Relaxed structures from a DFT study of Sc in place of Al at the 180° domain wall on (21-30) in wurtzite AlN

They can include metastable forms and reference structures, such as a clean host or a free molecule. Learned potentials proposed many of the starting structures, and made any amorphous part.

The defect with the wall at one place (Al161N162Sc), relaxed in r2SCAN+rVV10:
324
Lattice="14.9181 0 0 0 8.2116 0 -0.0002 2.931 27.5021" pbc="T T T"
N 2.641 0.239 0.38
N 7.611 0.24 0.378
N 12.583 0.242 0.384
Al 4.555 0.252 0.385
Al 9.525 0.252 0.384
Al 14.498 0.252 0.394
N 0.154 1.983 0.722
Al 2.069 1.97 0.722
N 5.125 1.984 0.718
Al 7.04 1.971 0.721
N 10.096 1.984 0.719
Al 12.011 1.972 0.723
N 2.636 5.527 1.401
Al 4.556 5.529 1.408
N 7.608 5.527 1.399
Al 9.527 5.529 1.408
N 12.58 5.528 1.402
Al 14.5 5.53 1.412
N 0.167 7.278 1.719
Al 2.053 7.272 1.707
N 5.139 7.279 1.715
Al 7.025 7.272 1.705
N 10.11 7.279 1.715
Al 11.996 7.273 1.708
N 2.65 2.589 2.393
Al 4.54 2.588 2.388
N 7.622 2.589 2.392
Al 9.512 2.588 2.388
N 12.594 2.59 2.393
Al 14.485 2.588 2.39
N 0.164 4.341 2.732
Al 2.055 4.346 2.724
N 5.137 4.341 2.73
Al 7.027 4.346 2.724
N 10.108 4.341 2.73
Al 11.999 4.346 2.725
N 2.646 7.866 3.404
Al 4.542 7.868 3.408
N 7.617 7.866 3.403
Al 9.513 7.868 3.409
N 12.59 7.867 3.405
Al 14.487 7.869 3.41
N 0.159 1.414 3.745
Al 2.057 1.412 3.745
N 5.132 1.414 3.744
Al 7.029 1.412 3.745
N 10.104 1.415 3.744
Al 12.002 1.413 3.746
N 2.646 4.93 4.42
Al 4.542 4.93 4.423
N 7.618 4.93 4.42
Al 9.514 4.93 4.423
N 12.591 4.931 4.42
Al 14.487 4.93 4.424
N 0.159 6.689 4.756
Al 2.058 6.69 4.755
N 5.132 6.689 4.756
Al 7.03 6.69 4.755
N 10.104 6.69 4.756
Al 12.002 6.691 4.755
N 2.646 1.999 5.438
Al 4.544 1.998 5.439
N 7.618 1.999 5.438
Al 9.517 1.999 5.439
N 12.591 2 5.438
Al 14.49 1.999 5.438
N 0.16 3.758 5.773
Al 2.056 3.759 5.77
N 5.132 3.759 5.774
Al 7.028 3.759 5.77
N 10.104 3.759 5.774
Al 12.001 3.759 5.771
N 2.646 7.274 6.448
Al 4.543 7.277 6.448
N 7.618 7.274 6.449
Al 9.515 7.277 6.448
N 12.59 7.275 6.448
Al 14.488 7.277 6.446
N 0.159 0.822 6.789
Al 2.055 0.82 6.785
N 5.132 0.823 6.79
Al 7.028 0.821 6.785
N 10.103 0.823 6.79
Al 12 0.821 6.785
N 2.651 4.348 7.462
Al 4.542 4.343 7.47
N 7.622 4.348 7.463
Al 9.513 4.343 7.47
N 12.595 4.348 7.463
Al 14.487 4.343 7.468
N 0.164 6.099 7.796
Al 2.054 6.101 7.804
N 5.136 6.099 7.801
Al 7.026 6.101 7.806
N 10.107 6.099 7.801
Al 11.997 6.102 7.804
N 2.653 1.409 8.478
Al 4.539 1.416 8.488
N 7.624 1.41 8.48
Al 9.51 1.416 8.488
N 12.597 1.411 8.479
Al 14.484 1.417 8.486
N 0.151 3.161 8.788
Al 2.071 3.158 8.783
N 5.122 3.162 8.794
Al 7.042 3.159 8.786
N 10.093 3.162 8.793
Al 12.013 3.16 8.784
N 2.641 6.705 9.473
Al 4.556 6.718 9.472
N 7.61 6.705 9.475
Al 9.525 6.718 9.472
N 12.582 6.708 9.471
Al 14.497 6.72 9.464
N 0.155 8.448 9.81
Al 2.069 8.436 9.807
N 5.126 8.449 9.816
Al 7.04 8.437 9.81
N 10.097 8.448 9.815
Al 12.011 8.438 9.808
Al 0.253 3.77 10.563
N 2.168 3.758 10.563
Al 5.226 3.77 10.571
N 7.14 3.758 10.566
Al 10.197 3.771 10.57
N 12.111 3.76 10.563
Al 2.743 5.488 10.903
N 4.657 5.502 10.903
Al 7.711 5.489 10.907
N 9.625 5.502 10.903
Al 12.684 5.49 10.9
N 14.6 5.501 10.887
Al 0.251 9.048 11.589
N 2.172 9.045 11.585
Al 5.224 9.048 11.596
N 7.144 9.045 11.588
Al 10.195 9.048 11.595
N 12.115 9.046 11.585
Al 2.754 2.579 11.89
N 4.641 2.586 11.902
Al 7.727 2.579 11.893
N 9.613 2.586 11.901
Al 12.699 2.58 11.889
N 14.585 2.584 11.89
Al 0.27 6.108 12.548
N 2.161 6.108 12.572
Al 5.24 6.107 12.573
N 7.13 6.108 12.579
Al 10.21 6.107 12.571
N 12.099 6.109 12.569
Al 2.754 7.864 12.909
N 4.644 7.86 12.919
Al 7.723 7.865 12.913
N 9.614 7.86 12.918
Al 12.696 7.863 12.906
N 14.588 7.854 12.906
Al 0.263 3.174 13.583
N 2.162 3.173 13.589
Al 5.239 3.175 13.596
N 7.134 3.173 13.591
Al 10.21 3.175 13.595
N 12.107 3.174 13.588
Al 2.753 4.931 13.927
N 4.651 4.934 13.931
Al 7.722 4.931 13.932
N 9.617 4.933 13.928
Al 12.694 4.934 13.921
N 14.592 4.939 13.891
Al 0.267 8.438 14.597
N 2.164 8.445 14.607
Al 5.237 8.448 14.613
N 7.133 8.449 14.61
Al 10.209 8.449 14.61
N 12.104 8.446 14.603
Al 2.752 1.996 14.941
N 4.651 1.997 14.947
Al 7.721 1.998 14.944
N 9.617 1.998 14.943
Al 12.692 1.993 14.937
N 14.592 1.976 14.916
Al 0.263 5.523 15.574
N 2.164 5.519 15.62
Al 5.246 5.519 15.623
N 7.142 5.518 15.627
Al 10.2 5.523 15.62
N 12.091 5.528 15.609
Al 2.752 7.278 15.966
N 4.652 7.277 15.969
Al 7.722 7.28 15.965
N 9.615 7.281 15.964
Al 12.69 7.28 15.962
N 14.594 7.279 15.965
Al 0.264 2.572 16.597
N 2.165 2.585 16.636
Al 5.246 2.583 16.64
N 7.142 2.584 16.642
Al 10.199 2.579 16.64
N 12.09 2.573 16.632
N 14.543 4.302 16.82
Al 12.67 4.333 16.937
Al 2.775 4.342 16.968
N 4.668 4.342 16.972
Al 7.727 4.346 16.986
N 9.632 4.347 16.986
N 12.094 7.873 17.65
Al 0.262 7.908 17.653
N 2.163 7.868 17.661
Al 5.245 7.867 17.661
N 7.141 7.862 17.662
Al 10.201 7.867 17.657
Al 2.753 9.629 17.999
N 4.654 9.627 18
Al 7.723 9.623 18
N 9.615 9.623 18
Al 12.69 9.631 17.996
N 14.592 9.663 17.992
Sc 0.194 4.928 18.674
N 2.266 4.93 18.677
Al 5.229 4.93 18.678
N 7.135 4.93 18.678
Al 10.234 4.93 18.678
N 12.165 4.929 18.677
Al 2.774 6.704 19.02
N 4.667 6.702 19.02
Al 7.727 6.687 19.017
N 9.632 6.686 19.018
Al 12.672 6.732 19.027
N 14.546 6.85 19.05
Al 0.259 10.176 19.723
N 2.163 10.205 19.699
Al 5.246 10.206 19.698
N 7.142 10.208 19.696
Al 10.201 10.202 19.696
N 12.093 10.191 19.697
Al 2.773 3.749 20.045
N 4.667 3.75 20.043
Al 7.728 3.76 20.031
N 9.633 3.76 20.032
Al 12.671 3.729 20.07
N 14.544 3.658 20.162
Al 0.265 7.297 20.744
N 2.166 7.275 20.717
Al 5.245 7.277 20.716
N 7.142 7.275 20.713
Al 10.199 7.277 20.721
N 12.09 7.277 20.73
Al 2.755 9.036 21.058
N 4.653 9.036 21.055
Al 7.723 9.036 21.055
N 9.616 9.037 21.057
Al 12.693 9.033 21.064
N 14.59 9.032 21.094
N 2.164 4.339 21.735
Al 5.246 4.341 21.733
N 7.142 4.342 21.729
Al 10.2 4.343 21.738
N 12.091 4.343 21.748
Al 0.263 4.323 21.779
Al 2.753 6.099 22.07
N 4.652 6.101 22.068
Al 7.722 6.103 22.071
N 9.616 6.103 22.074
Al 12.691 6.099 22.075
N 14.593 6.093 22.076
N 7.134 9.621 22.749
Al 0.262 9.626 22.773
N 2.164 9.623 22.753
Al 5.236 9.621 22.751
Al 10.206 9.622 22.753
N 12.104 9.623 22.756
Al 2.756 3.17 23.09
N 4.652 3.171 23.088
Al 7.723 3.169 23.084
N 9.617 3.169 23.09
Al 12.695 3.17 23.097
N 14.591 3.166 23.132
Al 0.263 6.686 23.77
N 2.162 6.685 23.764
Al 5.236 6.688 23.762
N 7.133 6.686 23.764
Al 10.209 6.689 23.765
N 12.107 6.686 23.769
Al 2.752 8.443 24.102
N 4.648 8.446 24.104
Al 7.724 8.444 24.099
N 9.62 8.446 24.106
Al 12.697 8.444 24.105
N 14.594 8.443 24.117
Al 0.269 3.755 24.809
N 2.16 3.759 24.783
Al 5.239 3.755 24.785
N 7.129 3.76 24.777
Al 10.209 3.755 24.787
N 12.099 3.76 24.787
Al 2.755 5.513 25.124
N 4.645 5.512 25.117
Al 7.726 5.513 25.121
N 9.615 5.512 25.118
Al 12.698 5.513 25.127
N 14.589 5.512 25.126
Al 0.269 9.039 25.812
N 2.156 9.033 25.796
Al 5.241 9.04 25.803
N 7.127 9.033 25.794
Al 10.213 9.04 25.804
N 12.1 9.034 25.798
Al 2.74 10.781 26.104
N 4.66 10.785 26.11
Al 7.709 10.783 26.101
N 9.628 10.785 26.11
Al 12.683 10.783 26.108
N 14.604 10.783 26.125
Al 0.254 6.132 26.795
N 2.169 6.117 26.793
Al 5.226 6.13 26.788
N 7.141 6.117 26.791
Al 10.197 6.13 26.789
N 12.112 6.119 26.795
Al 2.74 7.848 27.126
Al 7.711 7.849 27.124
Al 12.684 7.849 27.128
N 4.654 7.861 27.131
N 9.625 7.861 27.131
N 14.599 7.86 27.137

The defect with the wall at one place (Al161N162Sc), relaxed in r2SCAN+rVV10:
324
Lattice="14.9181 0 0 0 8.2116 0 -0.0002 2.931 27.5021" pbc="T T T"
N 2.644 0.241 0.369
N 7.616 0.239 0.372
N 12.587 0.239 0.368
Al 4.559 0.252 0.376
Al 9.53 0.251 0.377
Al 14.503 0.251 0.369
N 0.156 1.982 0.693
Al 2.071 1.971 0.706
N 5.131 1.983 0.709
Al 7.045 1.971 0.713
N 10.099 1.983 0.709
Al 12.013 1.969 0.709
N 2.64 5.527 1.391
Al 4.56 5.529 1.401
N 7.612 5.527 1.394
Al 9.531 5.529 1.401
N 12.584 5.526 1.391
Al 14.505 5.529 1.394
N 0.17 7.277 1.696
Al 2.056 7.272 1.695
N 5.143 7.279 1.707
Al 7.029 7.272 1.699
N 10.115 7.279 1.708
Al 12.001 7.272 1.696
N 2.657 2.59 2.375
Al 4.545 2.588 2.377
N 7.626 2.59 2.385
Al 9.515 2.588 2.379
N 12.595 2.589 2.378
Al 14.485 2.588 2.354
N 0.167 4.335 2.712
Al 2.06 4.344 2.712
N 5.142 4.341 2.724
Al 7.032 4.346 2.719
N 10.111 4.341 2.725
Al 12.002 4.345 2.715
N 2.648 7.867 3.394
Al 4.546 7.868 3.401
N 7.622 7.866 3.397
Al 9.517 7.868 3.402
N 12.594 7.865 3.395
Al 14.493 7.866 3.389
N 0.164 1.419 3.697
Al 2.062 1.415 3.727
N 5.138 1.414 3.734
Al 7.033 1.412 3.737
N 10.105 1.415 3.737
Al 12.002 1.412 3.733
N 2.651 4.927 4.409
Al 4.547 4.93 4.416
N 7.623 4.93 4.416
Al 9.518 4.929 4.419
N 12.591 4.926 4.413
Al 14.489 4.919 4.403
N 0.164 6.669 4.722
Al 2.063 6.686 4.743
N 5.138 6.69 4.749
Al 12.004 6.689 4.747
Al 7.035 6.69 4.75
N 10.105 6.69 4.753
N 2.665 2.009 5.414
Al 4.556 2.004 5.426
N 7.614 1.999 5.432
Al 9.51 2 5.429
N 12.592 2 5.426
Al 14.492 2.003 5.38
N 0.162 3.759 5.771
Al 2.065 3.761 5.768
N 5.14 3.762 5.77
Al 7.034 3.761 5.771
N 10.104 3.758 5.775
Al 12.004 3.759 5.772
N 2.666 7.266 6.438
Al 4.557 7.272 6.446
N 7.613 7.277 6.448
Al 9.51 7.276 6.446
N 12.591 7.278 6.442
Al 14.491 7.265 6.403
N 0.213 0.783 6.626
Al 2.086 0.814 6.743
N 5.124 0.828 6.792
Al 7.029 0.827 6.792
N 10.087 0.823 6.778
Al 11.98 0.823 6.774
Al 4.554 4.348 7.462
N 7.615 4.344 7.468
Al 9.511 4.348 7.467
N 12.592 4.349 7.467
N 2.662 4.354 7.456
Al 14.493 4.389 7.459
N 0.163 6.144 7.798
Al 2.066 6.112 7.802
N 5.141 6.105 7.806
Al 7.033 6.104 7.806
N 10.102 6.108 7.806
Al 12.002 6.11 7.805
N 2.591 1.41 8.483
Al 4.522 1.411 8.484
N 7.621 1.411 8.484
Al 9.527 1.411 8.484
N 12.49 1.411 8.483
Sc 14.562 1.409 8.48
Al 2.084 3.213 8.833
N 5.124 3.168 8.823
Al 7.029 3.168 8.823
N 10.088 3.183 8.826
Al 11.981 3.184 8.826
N 0.21 3.33 8.855
N 2.662 6.672 9.502
Al 4.555 6.683 9.502
N 7.614 6.689 9.502
Al 9.51 6.687 9.504
N 12.593 6.686 9.505
Al 14.496 6.657 9.528
N 10.089 8.443 9.849
N 5.123 8.453 9.838
Al 7.028 8.452 9.837
Al 2.084 8.422 9.876
Al 11.982 8.442 9.851
N 0.212 8.351 9.968
N 2.665 3.758 10.536
Al 4.556 3.758 10.527
N 7.613 3.757 10.519
Al 9.51 3.758 10.522
N 12.59 3.756 10.522
Al 14.491 3.778 10.55
N 0.166 5.513 10.899
Al 2.062 5.514 10.87
N 5.139 5.518 10.863
Al 7.033 5.518 10.861
N 10.103 5.517 10.861
Al 12.001 5.517 10.864
Al 4.556 9.036 11.544
N 7.613 9.035 11.535
Al 9.51 9.034 11.539
N 12.592 9.032 11.54
N 2.665 9.036 11.554
Al 14.493 9.016 11.585
N 0.163 2.575 11.882
Al 2.065 2.581 11.88
N 5.14 2.584 11.88
Al 7.033 2.584 11.877
N 10.103 2.582 11.873
Al 12.002 2.581 11.876
N 2.651 6.105 12.562
Al 4.549 6.103 12.558
N 7.622 6.102 12.555
Al 9.52 6.103 12.557
N 12.591 6.104 12.559
Al 14.493 6.107 12.579
N 0.165 7.859 12.937
Al 2.061 7.863 12.903
N 5.139 7.862 12.895
Al 7.032 7.862 12.89
N 10.104 7.864 12.893
Al 12 7.862 12.895
N 2.648 3.167 13.574
Al 4.546 3.17 13.57
N 7.622 3.167 13.569
Al 9.519 3.17 13.568
N 12.593 3.166 13.57
Al 14.492 3.168 13.576
N 0.162 4.924 13.922
Al 2.058 4.926 13.91
N 5.135 4.927 13.911
Al 7.031 4.925 13.905
N 10.107 4.927 13.91
Al 12.003 4.924 13.907
Al 4.547 8.448 14.592
Al 9.516 8.448 14.591
Al 14.487 8.448 14.615
N 2.657 8.453 14.593
N 7.626 8.453 14.583
N 12.595 8.452 14.589
N 0.166 1.993 14.932
Al 2.057 1.994 14.932
N 5.14 1.993 14.923
Al 7.03 1.994 14.927
N 10.111 1.993 14.922
Al 12.001 1.994 14.929
N 2.656 5.516 15.604
Al 4.543 5.522 15.61
N 7.628 5.515 15.599
Al 9.514 5.521 15.609
N 12.6 5.514 15.602
Al 14.487 5.52 15.618
N 0.151 7.264 15.93
Al 2.072 7.264 15.913
N 5.127 7.266 15.916
Al 7.046 7.264 15.906
N 10.096 7.267 15.916
Al 12.015 7.263 15.91
N 2.643 2.6 16.6
Al 4.558 2.612 16.595
N 7.615 2.598 16.596
Al 9.529 2.612 16.594
N 12.586 2.598 16.599
Al 14.502 2.613 16.601
N 0.156 4.341 16.943
Al 2.071 4.331 16.934
N 5.13 4.342 16.936
Al 7.044 4.33 16.93
N 10.101 4.342 16.936
Al 12.015 4.33 16.932
Al 0.258 7.876 17.701
N 2.172 7.865 17.692
Al 5.23 7.876 17.692
N 7.145 7.864 17.686
Al 10.2 7.876 17.693
N 12.114 7.863 17.688
Al 2.745 9.595 18.031
N 4.66 9.607 18.026
Al 7.715 9.595 18.028
N 9.63 9.608 18.026
Al 12.687 9.593 18.03
N 14.602 9.607 18.03
Al 0.256 4.942 18.72
N 2.175 4.94 18.71
Al 5.228 4.942 18.716
N 7.148 4.939 18.707
Al 10.199 4.942 18.716
N 12.119 4.939 18.708
Al 2.76 6.685 19.016
N 4.646 6.691 19.022
Al 7.731 6.685 19.013
N 9.617 6.691 19.022
Al 12.703 6.684 19.014
N 14.589 6.69 19.027
Al 0.27 10.212 19.697
N 2.161 10.214 19.701
Al 5.244 10.212 19.695
N 7.134 10.213 19.7
Al 10.215 10.211 19.695
N 12.105 10.213 19.701
Al 2.756 3.758 20.033
N 4.647 3.753 20.038
Al 7.728 3.758 20.031
N 9.619 3.753 20.038
Al 12.7 3.758 20.032
N 14.592 3.753 20.04
Al 0.269 7.281 20.718
N 2.166 7.279 20.712
Al 5.242 7.28 20.716
N 7.138 7.279 20.711
Al 10.214 7.28 20.716
N 12.11 7.279 20.712
Al 2.754 9.036 21.054
N 4.652 9.038 21.052
Al 7.726 9.036 21.053
N 9.624 9.038 21.052
Al 12.699 9.036 21.053
N 14.597 9.038 21.053
Al 0.268 4.342 21.732
N 2.165 4.343 21.728
Al 5.241 4.342 21.731
N 7.137 4.342 21.727
Al 10.213 4.342 21.731
N 12.109 4.342 21.727
Al 2.753 6.103 22.063
N 4.652 6.102 22.064
Al 7.725 6.103 22.063
N 9.623 6.102 22.064
Al 12.697 6.102 22.063
N 14.596 6.102 22.064
Al 0.266 9.623 22.746
N 2.165 9.623 22.746
Al 5.239 9.622 22.746
N 7.138 9.623 22.746
Al 10.211 9.622 22.746
N 12.11 9.623 22.745
Al 2.755 3.172 23.078
N 4.651 3.171 23.082
Al 7.727 3.171 23.078
N 9.623 3.171 23.082
Al 12.7 3.171 23.078
N 14.596 3.171 23.081
Al 0.268 6.689 23.754
N 2.165 6.687 23.756
Al 5.24 6.689 23.756
N 7.138 6.687 23.757
Al 10.212 6.689 23.756
N 12.109 6.687 23.756
Al 2.756 8.445 24.093
N 4.652 8.446 24.098
Al 7.728 8.444 24.093
N 9.624 8.446 24.098
Al 12.7 8.444 24.092
N 14.597 8.446 24.097
Al 0.269 3.755 24.776
N 2.16 3.76 24.771
Al 5.242 3.755 24.778
N 7.133 3.76 24.771
Al 10.214 3.755 24.778
N 12.104 3.76 24.77
Al 2.758 5.514 25.112
N 4.648 5.511 25.109
Al 7.729 5.513 25.114
N 9.619 5.512 25.109
Al 12.701 5.513 25.112
N 14.592 5.511 25.104
Al 0.272 9.04 25.794
N 2.158 9.035 25.787
Al 5.245 9.04 25.796
N 7.131 9.034 25.788
Al 10.216 9.04 25.796
N 12.102 9.033 25.786
Al 2.742 10.783 26.092
N 4.662 10.786 26.101
Al 7.714 10.783 26.094
N 9.634 10.786 26.102
Al 12.685 10.782 26.091
N 14.604 10.784 26.096
Al 0.258 6.132 26.772
N 2.173 6.12 26.779
Al 5.231 6.13 26.78
N 7.146 6.117 26.783
Al 10.2 6.131 26.78
N 12.115 6.117 26.781
Al 2.745 7.85 27.116
Al 7.715 7.849 27.118
Al 12.687 7.848 27.115
N 4.659 7.861 27.123
N 9.63 7.861 27.124
N 14.601 7.86 27.118

The defect with the wall at one place (Al161N162Sc), relaxed in r2SCAN+rVV10:
324
Lattice="14.9181 0 0 0 8.2116 0 -0.0002 2.931 27.5021" pbc="T T T"
N 2.641 0.241 0.374
N 7.613 0.24 0.374
N 12.585 0.241 0.375
Al 4.555 0.252 0.38
Al 9.527 0.252 0.379
Al 14.5 0.253 0.38
N 0.154 1.983 0.713
Al 2.069 1.97 0.716
N 5.126 1.984 0.713
Al 7.041 1.971 0.716
N 10.098 1.983 0.714
Al 12.013 1.971 0.717
N 2.638 5.527 1.394
Al 4.557 5.53 1.403
N 7.609 5.527 1.395
Al 9.529 5.529 1.403
N 12.582 5.528 1.395
Al 14.502 5.53 1.402
N 0.167 7.279 1.708
Al 2.054 7.272 1.7
N 5.14 7.279 1.709
Al 7.026 7.272 1.7
N 10.112 7.279 1.709
Al 11.998 7.273 1.701
N 2.651 2.59 2.387
Al 4.541 2.588 2.382
N 7.623 2.589 2.387
Al 9.513 2.588 2.383
N 12.596 2.59 2.388
Al 14.486 2.588 2.381
N 0.165 4.341 2.721
Al 2.056 4.346 2.717
N 5.138 4.341 2.725
Al 7.029 4.346 2.718
N 10.11 4.341 2.725
Al 12.001 4.346 2.718
N 2.646 7.866 3.397
Al 4.543 7.868 3.403
N 7.619 7.866 3.398
Al 9.515 7.868 3.403
N 12.591 7.867 3.398
Al 14.488 7.868 3.402
N 0.16 1.414 3.736
Al 2.058 1.412 3.739
N 5.133 1.414 3.739
Al 7.031 1.412 3.74
N 10.106 1.414 3.739
Al 12.003 1.412 3.74
N 2.648 4.931 4.412
Al 4.544 4.93 4.418
N 7.62 4.93 4.414
Al 9.516 4.93 4.417
N 12.592 4.931 4.413
Al 14.489 4.931 4.412
N 0.16 6.689 4.748
Al 2.059 6.69 4.749
N 5.134 6.69 4.751
Al 7.032 6.69 4.75
N 10.106 6.69 4.751
Al 12.005 6.691 4.75
N 2.647 1.999 5.431
Al 4.546 1.998 5.433
N 7.62 1.999 5.432
Al 9.519 1.998 5.433
N 12.592 1.999 5.433
Al 14.492 1.998 5.429
N 0.162 3.758 5.755
Al 2.058 3.759 5.761
N 5.135 3.758 5.767
Al 7.03 3.759 5.764
N 10.105 3.759 5.768
Al 12.001 3.759 5.763
N 2.647 7.274 6.443
Al 4.544 7.277 6.444
N 7.62 7.274 6.444
Al 9.517 7.277 6.443
N 12.592 7.275 6.445
Al 14.49 7.276 6.441
N 0.159 0.822 6.78
Al 2.056 0.82 6.779
N 5.134 0.822 6.785
Al 7.029 0.82 6.779
N 10.106 0.823 6.786
Al 12.003 0.822 6.783
Al 14.487 4.342 7.446
N 2.659 4.348 7.451
Al 4.548 4.343 7.463
N 7.622 4.348 7.457
Al 9.512 4.343 7.462
N 12.594 4.348 7.456
N 0.166 6.093 7.789
Al 2.058 6.098 7.799
N 5.139 6.1 7.797
Al 7.027 6.102 7.8
N 10.107 6.099 7.798
Al 11.998 6.101 7.801
N 2.662 1.408 8.471
Al 4.547 1.416 8.485
N 7.622 1.409 8.474
Al 9.507 1.415 8.481
N 12.597 1.413 8.482
Al 14.487 1.416 8.48
N 0.166 3.164 8.752
Al 2.082 3.158 8.77
N 5.127 3.164 8.791
Al 7.047 3.16 8.782
N 10.084 3.161 8.787
Al 12.005 3.163 8.779
N 2.649 6.698 9.469
Al 4.562 6.715 9.471
N 7.606 6.703 9.472
Al 9.521 6.717 9.468
N 12.582 6.707 9.47
Al 14.496 6.709 9.457
N 0.171 8.427 9.782
Al 2.081 8.43 9.797
N 5.13 8.448 9.815
Al 7.044 8.437 9.807
N 10.087 8.448 9.81
Al 12.001 8.435 9.807
Al 0.25 3.778 10.516
N 2.168 3.759 10.556
Al 5.237 3.772 10.568
N 7.151 3.758 10.563
Al 10.181 3.776 10.565
N 12.087 3.775 10.554
Al 2.744 5.488 10.907
N 4.662 5.502 10.909
Al 7.709 5.493 10.908
N 9.619 5.508 10.905
Al 12.676 5.496 10.907
N 14.597 5.505 10.905
Al 0.249 9.035 11.548
N 2.174 9.045 11.578
Al 5.235 9.046 11.595
N 7.154 9.044 11.587
Al 10.179 9.043 11.595
N 12.089 9.036 11.586
N 14.529 2.541 11.73
Al 12.67 2.57 11.848
Al 2.778 2.577 11.877
N 4.661 2.584 11.893
Al 7.729 2.582 11.9
N 9.621 2.59 11.909
N 2.158 6.113 12.579
Al 5.247 6.11 12.579
N 7.135 6.107 12.584
Al 10.202 6.11 12.574
N 12.087 6.12 12.573
Al 0.264 6.151 12.569
Al 2.754 7.872 12.914
N 4.648 7.865 12.924
Al 7.722 7.864 12.919
N 9.607 7.86 12.926
Al 12.688 7.875 12.916
N 14.585 7.901 12.914
Sc 0.191 3.172 13.589
N 2.264 3.172 13.593
Al 5.228 3.175 13.602
N 7.132 3.172 13.597
Al 10.234 3.175 13.601
N 12.165 3.172 13.596
Al 2.772 4.944 13.94
N 4.665 4.946 13.941
Al 7.725 4.927 13.939
N 9.63 4.929 13.938
Al 12.67 4.974 13.949
N 14.546 5.092 13.968
Al 0.259 8.417 14.645
N 2.161 8.445 14.618
Al 5.245 8.447 14.622
N 7.14 8.448 14.618
Al 10.2 8.442 14.62
N 12.092 8.432 14.62
Al 2.77 1.99 14.962
N 4.664 1.991 14.962
Al 7.724 2.001 14.95
N 9.631 2.002 14.951
Al 12.67 1.972 14.988
N 14.544 1.901 15.079
N 2.164 5.516 15.636
Al 5.244 5.519 15.636
N 7.14 5.517 15.634
Al 10.198 5.518 15.642
Al 0.263 5.538 15.663
N 12.089 5.519 15.65
Al 2.753 7.277 15.977
N 4.651 7.277 15.976
Al 7.721 7.278 15.976
N 9.614 7.278 15.979
Al 12.692 7.275 15.985
N 14.588 7.273 16.013
N 7.141 2.583 16.65
Al 0.262 2.565 16.698
N 2.163 2.58 16.654
Al 5.244 2.582 16.654
Al 10.198 2.585 16.658
N 12.09 2.584 16.669
Al 2.752 4.341 16.99
N 4.651 4.342 16.988
Al 7.721 4.344 16.992
N 9.614 4.344 16.994
Al 12.689 4.341 16.995
N 14.592 4.335 16.996
Al 0.263 7.868 17.691
N 2.163 7.864 17.672
Al 5.236 7.863 17.67
N 7.132 7.862 17.669
Al 10.206 7.863 17.672
N 12.103 7.865 17.676
Al 2.753 9.622 18.012
N 4.65 9.623 18.008
Al 7.721 9.621 18.008
N 9.616 9.621 18.011
Al 12.692 9.622 18.02
N 14.59 9.618 18.051
Al 0.262 4.928 18.691
N 2.161 4.929 18.683
Al 5.235 4.93 18.683
N 7.132 4.93 18.684
Al 10.208 4.93 18.686
N 12.106 4.93 18.689
Al 2.749 6.688 19.025
N 4.647 6.689 19.023
Al 7.722 6.689 19.023
N 9.619 6.689 19.024
Al 12.694 6.689 19.028
N 14.593 6.686 19.035
Al 0.266 10.209 19.725
N 2.164 10.209 19.706
Al 5.236 10.209 19.702
N 7.133 10.209 19.701
Al 10.206 10.209 19.703
N 12.102 10.21 19.71
Al 2.751 3.757 20.039
N 4.647 3.757 20.038
Al 7.722 3.757 20.037
N 9.619 3.757 20.039
Al 12.694 3.757 20.042
N 14.593 3.757 20.047
Al 0.263 7.275 20.724
N 2.161 7.276 20.718
Al 5.236 7.276 20.716
N 7.133 7.276 20.715
Al 10.208 7.276 20.717
N 12.106 7.277 20.72
Al 2.752 9.034 21.058
N 4.649 9.035 21.056
Al 7.722 9.035 21.054
N 9.619 9.035 21.057
Al 12.694 9.035 21.061
N 14.592 9.033 21.07
Al 0.263 4.344 21.737
N 2.161 4.344 21.732
Al 5.236 4.343 21.73
N 7.133 4.344 21.73
Al 10.208 4.343 21.732
N 12.105 4.344 21.734
Al 2.75 6.102 22.071
N 4.648 6.102 22.069
Al 7.722 6.102 22.069
N 9.62 6.102 22.07
Al 12.695 6.102 22.072
N 14.592 6.101 22.076
Al 5.236 9.622 22.75
N 7.134 9.622 22.748
Al 0.263 9.621 22.758
N 2.162 9.622 22.751
Al 10.207 9.622 22.75
N 12.105 9.623 22.753
Al 2.752 3.171 23.082
N 4.648 3.171 23.084
Al 7.724 3.171 23.081
N 9.62 3.171 23.084
Al 12.696 3.171 23.084
N 14.593 3.171 23.088
Al 0.264 6.689 23.765
N 2.162 6.687 23.763
Al 5.237 6.689 23.76
N 7.134 6.687 23.761
Al 10.209 6.689 23.761
N 12.106 6.687 23.764
Al 2.753 8.444 24.099
N 4.649 8.447 24.102
Al 7.724 8.445 24.097
N 9.62 8.446 24.103
Al 12.697 8.445 24.1
N 14.593 8.446 24.108
Al 0.266 3.756 24.783
N 2.157 3.76 24.775
Al 5.239 3.755 24.78
N 7.13 3.76 24.773
Al 10.211 3.755 24.781
N 12.102 3.76 24.776
Al 2.754 5.513 25.119
N 4.644 5.511 25.113
Al 7.726 5.513 25.118
N 9.616 5.511 25.114
Al 12.699 5.513 25.12
N 14.589 5.511 25.116
Al 0.269 9.041 25.803
N 2.155 9.034 25.792
Al 5.242 9.04 25.799
N 7.128 9.034 25.791
Al 10.213 9.04 25.8
N 12.099 9.035 25.793
Al 2.739 10.784 26.097
N 4.659 10.786 26.105
Al 7.711 10.783 26.096
N 9.63 10.786 26.105
Al 12.683 10.784 26.098
N 14.603 10.786 26.106
Al 0.254 6.131 26.785
N 2.169 6.118 26.787
Al 5.227 6.13 26.784
N 7.142 6.117 26.787
Al 10.199 6.13 26.784
N 12.113 6.118 26.788
Al 2.741 7.849 27.121
Al 7.712 7.849 27.12
Al 12.685 7.849 27.121
N 4.655 7.861 27.126
N 9.627 7.861 27.126
N 14.599 7.86 27.127
